Relaxed crystal structures

MgGeO3 (C2/c), relaxed in r2SCAN+U:
{"group": "C2/c", "cell": {"a": 9.603, "b": 8.932, "c": 5.163, "beta": 100.84}, "sites": [["Mg", "4e", 0, 0.2305, 0.25], ["Mg", "4e", 0, 0.5926, 0.25], ["Ge", "8f", 0.1997, 0.0948, 0.79], ["O", "8f", 0.116, 0.4096, 0.1309], ["O", "8f", 0.1172, 0.2434, 0.6182], ["O", "8f", 0.1389, 0.0698, 0.0981]]}
